Relaxed structures: Ag2HgGeSe4

Films of Ag2HgGeSe4 with (100) faces were cut to different thicknesses. Each has the bulk's composition, and bare surfaces. Indices refer to the conventional cell of the ordered crystal (I-42m). The in-plane lattice was held at the bulk's, and all atoms relaxed.

Ag2HgGeSe4 (I-42m), relaxed in r2SCAN+D3(BJ):
{"group": "I-42m", "cell": {"a": 5.887, "c": 12.061}, "sites": [["Ag", "4d", 0, 0.5, 0.25], ["Ge", "2b", 0, 0, 0.5], ["Hg", "2a", 0, 0, 0], ["Se", "8i", 0.2271, 0.2271, 0.6198]]}

The (100) surface of Ag2HgGeSe4 (I-42m), 5.9 Å film, relaxed in r2SCAN:
16
Lattice="5.9242 0 0 0 12.1273 0 0 0 18.654" pbc="T T F"
Se 1.749 1.426 6.428
Se 4.176 10.701 6.428
Ge 2.962 0 7.74
Ag 0.024 2.237 8.019
Ag 5.9 9.89 8.019
Hg 2.962 6.064 8.698
Se 1.019 4.565 9.165
Se 4.905 7.562 9.165
Se 3.981 1.499 9.489
Se 1.943 10.629 9.489
Hg 0 0 9.956
Ag 2.987 3.826 10.635
Ag 2.938 8.301 10.635
Ge 0 6.064 10.914
Se 4.711 4.637 12.226
Se 1.214 7.49 12.226

The (100) surface of Ag2HgGeSe4 (I-42m), 5.9 Å film, relaxed in PBEsol:
16
Lattice="5.8999 0 0 0 11.878 0 0 0 18.654" pbc="T T F"
Se 1.718 1.419 6.42
Se 4.182 10.459 6.42
Ge 2.95 0 7.739
Ag 0.036 2.193 8.036
Ag 5.864 9.685 8.036
Hg 2.95 5.939 8.7
Se 1.017 4.431 9.179
Se 4.883 7.447 9.179
Se 3.967 1.508 9.475
Se 1.933 10.37 9.475
Hg 0 0 9.954
Ag 2.986 3.746 10.618
Ag 2.914 8.132 10.618
Ge 0 5.939 10.915
Se 4.668 4.52 12.234
Se 1.232 7.358 12.234

The (100) surface of Ag2HgGeSe4 (I-42m), 5.9 Å film, relaxed in r2SCAN+D3(BJ):
16
Lattice="5.8866 0 0 0 12.0601 0 0 0 18.654" pbc="T T F"
Se 1.739 1.427 6.433
Se 4.148 10.633 6.433
Ge 2.943 0 7.751
Ag 0.007 2.221 8.019
Ag 5.88 9.839 8.019
Hg 2.943 6.03 8.67
Se 1.003 4.535 9.148
Se 4.883 7.525 9.148
Se 3.946 1.495 9.506
Se 1.94 10.565 9.506
Hg 0 0 9.984
Ag 2.95 3.809 10.635
Ag 2.936 8.251 10.635
Ge 0 6.03 10.903
Se 4.682 4.603 12.221
Se 1.205 7.457 12.221

The (100) surface of Ag2HgGeSe4 (I-42m), 8.8 Å film, relaxed in r2SCAN:
24
Lattice="5.9242 0 0 0 12.1273 0 0 0 21.604" pbc="T T F"
Se 2.057 1.639 6.273
Se 3.867 10.489 6.273
Ge 2.962 0 7.632
Ag 0.176 1.929 7.774
Ag 5.748 10.199 7.774
Hg 2.962 6.064 8.947
Se 4.219 1.398 9.262
Se 1.107 4.459 9.295
Se 4.817 7.669 9.295
Se 1.705 10.729 9.262
Hg 0 0 10.802
Ag 2.962 3.186 10.802
Ge 0 6.064 10.802
Ag 2.962 8.942 10.802
Se 1.705 1.398 12.342
Se 4.817 4.459 12.309
Se 1.107 7.669 12.309
Se 4.219 10.729 12.342
Hg 2.962 6.064 12.657
Ag 5.748 1.929 13.83
Ag 0.176 10.199 13.83
Ge 2.962 0 13.972
Se 3.867 1.639 15.33
Se 2.057 10.489 15.33

The (100) surface of Ag2HgGeSe4 (I-42m), 8.8 Å film, relaxed in PBEsol:
24
Lattice="5.8999 0 0 0 11.878 0 0 0 21.604" pbc="T T F"
Se 2.014 1.626 6.346
Se 3.886 10.252 6.346
Ge 2.95 0 7.709
Ag 0.208 1.942 7.902
Ag 5.692 9.936 7.902
Hg 2.95 5.939 8.987
Se 4.194 1.42 9.324
Se 1.102 4.304 9.268
Se 4.798 7.574 9.268
Se 1.706 10.458 9.324
Hg 0 0 10.802
Ag 2.95 3.247 10.802
Ge 0 5.939 10.802
Ag 2.95 8.631 10.802
Se 1.706 1.42 12.28
Se 4.798 4.304 12.336
Se 1.102 7.574 12.336
Se 4.194 10.458 12.28
Hg 2.95 5.939 12.617
Ag 5.692 1.942 13.702
Ag 0.208 9.936 13.702
Ge 2.95 0 13.895
Se 3.886 1.626 15.258
Se 2.014 10.252 15.258

The (100) surface of Ag2HgGeSe4 (I-42m), 8.8 Å film, relaxed in r2SCAN+D3(BJ):
24
Lattice="5.8866 0 0 0 12.0601 0 0 0 21.604" pbc="T T F"
Se 2.045 1.642 6.291
Se 3.841 10.418 6.291
Ge 2.943 0 7.648
Ag 0.188 1.954 7.814
Ag 5.699 10.106 7.814
Hg 2.943 6.03 8.935
Se 4.186 1.398 9.28
Se 1.091 4.42 9.283
Se 4.796 7.64 9.283
Se 1.7 10.662 9.28
Hg 0 0 10.802
Ag 2.943 3.2 10.802
Ge 0 6.03 10.802
Ag 2.943 8.86 10.802
Se 1.7 1.398 12.324
Se 4.796 4.42 12.321
Se 1.091 7.64 12.321
Se 4.186 10.662 12.324
Hg 2.943 6.03 12.669
Ag 5.699 1.954 13.79
Ag 0.188 10.106 13.79
Ge 2.943 0 13.956
Se 3.841 1.642 15.313
Se 2.045 10.418 15.313

The (100) surface of Ag2HgGeSe4 (I-42m), 11.8 Å film, relaxed in r2SCAN:
32
Lattice="5.9242 0 0 0 12.1273 0 0 0 24.554" pbc="T T F"
Se 2.036 1.649 6.263
Se 3.889 10.478 6.263
Ge 2.962 0 7.573
Ag 0.159 1.966 7.776
Ag 5.765 10.161 7.776
Hg 2.962 6.064 9.059
Se 4.177 1.402 9.242
Se 1.747 10.725 9.242
Se 1.035 4.521 9.309
Se 4.889 7.606 9.309
Hg 0 0 10.612
Ag 2.797 3.11 10.724
Ag 3.128 9.017 10.724
Ge 0 6.064 10.895
Se 4.496 4.615 12.125
Se 1.428 7.513 12.125
Se 1.534 1.449 12.429
Se 4.39 10.678 12.429
Ge 2.962 0 13.659
Ag 5.759 2.953 13.83
Ag 0.166 9.174 13.83
Hg 2.962 6.064 13.942
Se 3.997 1.543 15.245
Se 1.927 10.585 15.245
Se 1.215 4.661 15.312
Se 4.709 7.466 15.312
Hg 0 0 15.495
Ag 3.121 4.097 16.778
Ag 2.803 8.03 16.778
Ge 0 6.064 16.981
Se 4.998 4.414 18.291
Se 0.926 7.713 18.291

The (100) surface of Ag2HgGeSe4 (I-42m), 11.8 Å film, relaxed in PBEsol:
32
Lattice="5.8999 0 0 0 11.878 0 0 0 24.554" pbc="T T F"
Se 2.014 1.657 6.343
Se 3.886 10.221 6.343
Ge 2.95 0 7.65
Ag 0.204 1.973 7.908
Ag 5.696 9.905 7.908
Hg 2.95 5.939 9.103
Se 4.172 1.403 9.302
Se 1.024 4.377 9.301
Se 4.876 7.501 9.301
Se 1.728 10.475 9.302
Hg 0 0 10.684
Ag 2.824 3.142 10.718
Ag 3.076 8.736 10.718
Ge 0 5.939 10.904
Se 4.5 4.462 12.18
Se 1.399 7.416 12.18
Se 1.55 1.477 12.374
Se 4.349 10.401 12.374
Ge 2.95 0 13.65
Ag 5.774 2.797 13.836
Ag 0.126 9.081 13.836
Hg 2.95 5.939 13.87
Se 3.974 1.562 15.253
Se 1.222 4.536 15.252
Se 4.678 7.342 15.252
Se 1.926 10.316 15.253
Hg 0 0 15.451
Ag 3.154 3.966 16.646
Ag 2.746 7.912 16.646
Ge 0 5.939 16.904
Se 4.964 4.282 18.211
Se 0.936 7.596 18.211

The (100) surface of Ag2HgGeSe4 (I-42m), 11.8 Å film, relaxed in r2SCAN+D3(BJ):
32
Lattice="5.8866 0 0 0 12.0601 0 0 0 24.554" pbc="T T F"
Se 2.013 1.643 6.291
Se 3.874 10.417 6.291
Ge 2.943 0 7.601
Ag 0.167 1.993 7.835
Ag 5.719 10.067 7.835
Hg 2.943 6.03 9.045
Se 4.142 1.4 9.275
Se 1.017 4.484 9.301
Se 4.87 7.576 9.301
Se 1.745 10.66 9.275
Hg 0 0 10.629
Ag 2.759 3.105 10.74
Ag 3.127 8.955 10.74
Ge 0 6.03 10.891
Se 4.462 4.585 12.122
Se 1.424 7.475 12.122
Se 1.519 1.445 12.432
Se 4.367 10.615 12.432
Ge 2.943 0 13.663
Ag 5.703 2.925 13.814
Ag 0.184 9.135 13.814
Hg 2.943 6.03 13.925
Se 3.96 1.546 15.253
Se 1.198 4.63 15.279
Se 4.688 7.43 15.279
Se 1.926 10.514 15.253
Hg 0 0 15.509
Ag 3.111 4.037 16.719
Ag 2.776 8.023 16.719
Ge 0 6.03 16.953
Se 4.956 4.387 18.263
Se 0.93 7.673 18.263

The (100) surface of Ag2HgGeSe4 (I-42m), 14.7 Å film, relaxed in r2SCAN:
40
Lattice="5.9242 0 0 0 12.1273 0 0 0 27.5039" pbc="T T F"
Se 2.105 1.685 6.281
Se 3.82 10.442 6.281
Ge 2.962 0 7.602
Ag 0.189 1.931 7.754
Ag 5.736 10.196 7.754
Hg 2.962 6.064 9.037
Se 4.246 1.355 9.252
Se 1.042 4.506 9.284
Se 4.882 7.621 9.284
Se 1.679 10.773 9.252
Ag 2.844 3.089 10.64
Ag 3.08 9.038 10.64
Hg 0 0 10.816
Ge 0 6.064 10.85
Se 4.523 4.601 12.112
Se 1.401 7.527 12.112
Se 1.643 1.476 12.413
Se 4.281 10.652 12.413
Ge 2.962 0 13.752
Ag 0 3.02 13.752
Hg 2.962 6.064 13.752
Ag 0 9.107 13.752
Se 4.281 1.476 15.091
Se 1.643 10.652 15.091
Se 1.401 4.601 15.392
Se 4.523 7.527 15.392
Hg 0 0 16.688
Ge 0 6.064 16.654
Ag 3.08 3.089 16.864
Ag 2.844 9.038 16.864
Se 4.882 4.506 18.22
Se 1.042 7.621 18.22
Se 1.679 1.355 18.252
Se 4.246 10.773 18.252
Hg 2.962 6.064 18.467
Ag 5.736 1.931 19.75
Ag 0.189 10.196 19.75
Ge 2.962 0 19.902
Se 3.82 1.685 21.223
Se 2.105 10.442 21.223

The (100) surface of Ag2HgGeSe4 (I-42m), 14.7 Å film, relaxed in PBEsol:
40
Lattice="5.8999 0 0 0 11.878 0 0 0 27.5039" pbc="T T F"
Se 2.07 1.681 6.371
Se 3.83 10.197 6.371
Ge 2.95 0 7.696
Ag 0.224 1.944 7.899
Ag 5.676 9.934 7.899
Hg 2.95 5.939 9.092
Se 4.23 1.366 9.331
Se 1.033 4.355 9.275
Se 4.867 7.523 9.275
Se 1.67 10.512 9.331
Ag 2.857 3.126 10.668
Ag 3.043 8.752 10.668
Hg 0 0 10.871
Ge 0 5.939 10.852
Se 4.511 4.471 12.161
Se 1.388 7.407 12.161
Se 1.649 1.49 12.388
Se 4.251 10.388 12.388
Ge 2.95 0 13.752
Ag 0 2.915 13.752
Hg 2.95 5.939 13.752
Ag 0 8.963 13.752
Se 4.251 1.49 15.116
Se 1.649 10.388 15.116
Se 1.388 4.471 15.343
Se 4.511 7.407 15.343
Hg 0 0 16.633
Ge 0 5.939 16.652
Ag 3.043 3.126 16.836
Ag 2.857 8.752 16.836
Se 1.67 1.366 18.173
Se 4.867 4.355 18.229
Se 1.033 7.523 18.229
Se 4.23 10.512 18.173
Hg 2.95 5.939 18.412
Ag 5.676 1.944 19.605
Ag 0.224 9.934 19.605
Ge 2.95 0 19.808
Se 3.83 1.681 21.133
Se 2.07 10.197 21.133

The (100) surface of Ag2HgGeSe4 (I-42m), 14.7 Å film, relaxed in r2SCAN+D3(BJ):
40
Lattice="5.8866 0 0 0 12.0601 0 0 0 27.5039" pbc="T T F"
Se 2.101 1.693 6.331
Se 3.785 10.367 6.331
Ge 2.943 0 7.65
Ag 0.201 1.951 7.821
Ag 5.686 10.109 7.821
Hg 2.943 6.03 9.024
Se 4.219 1.346 9.301
Se 1.024 4.469 9.276
Se 4.862 7.591 9.276
Se 1.667 10.714 9.301
Ag 2.815 3.091 10.652
Ag 3.072 8.969 10.652
Ge 0 6.03 10.846
Hg 0 0 10.868
Se 4.491 4.575 12.114
Se 1.396 7.485 12.114
Se 1.634 1.482 12.426
Se 4.252 10.578 12.426
Ge 2.943 0 13.752
Ag 0 3.026 13.752
Hg 2.943 6.03 13.752
Ag 0 9.034 13.752
Se 4.252 1.482 15.078
Se 1.634 10.578 15.078
Se 1.396 4.575 15.39
Se 4.491 7.485 15.39
Hg 0 0 16.636
Ge 0 6.03 16.658
Ag 3.072 3.091 16.852
Ag 2.815 8.969 16.852
Se 1.667 1.346 18.202
Se 4.862 4.469 18.228
Se 1.024 7.591 18.228
Se 4.219 10.714 18.202
Hg 2.943 6.03 18.48
Ag 5.686 1.951 19.683
Ag 0.201 10.109 19.683
Ge 2.943 0 19.854
Se 3.785 1.693 21.173
Se 2.101 10.367 21.173
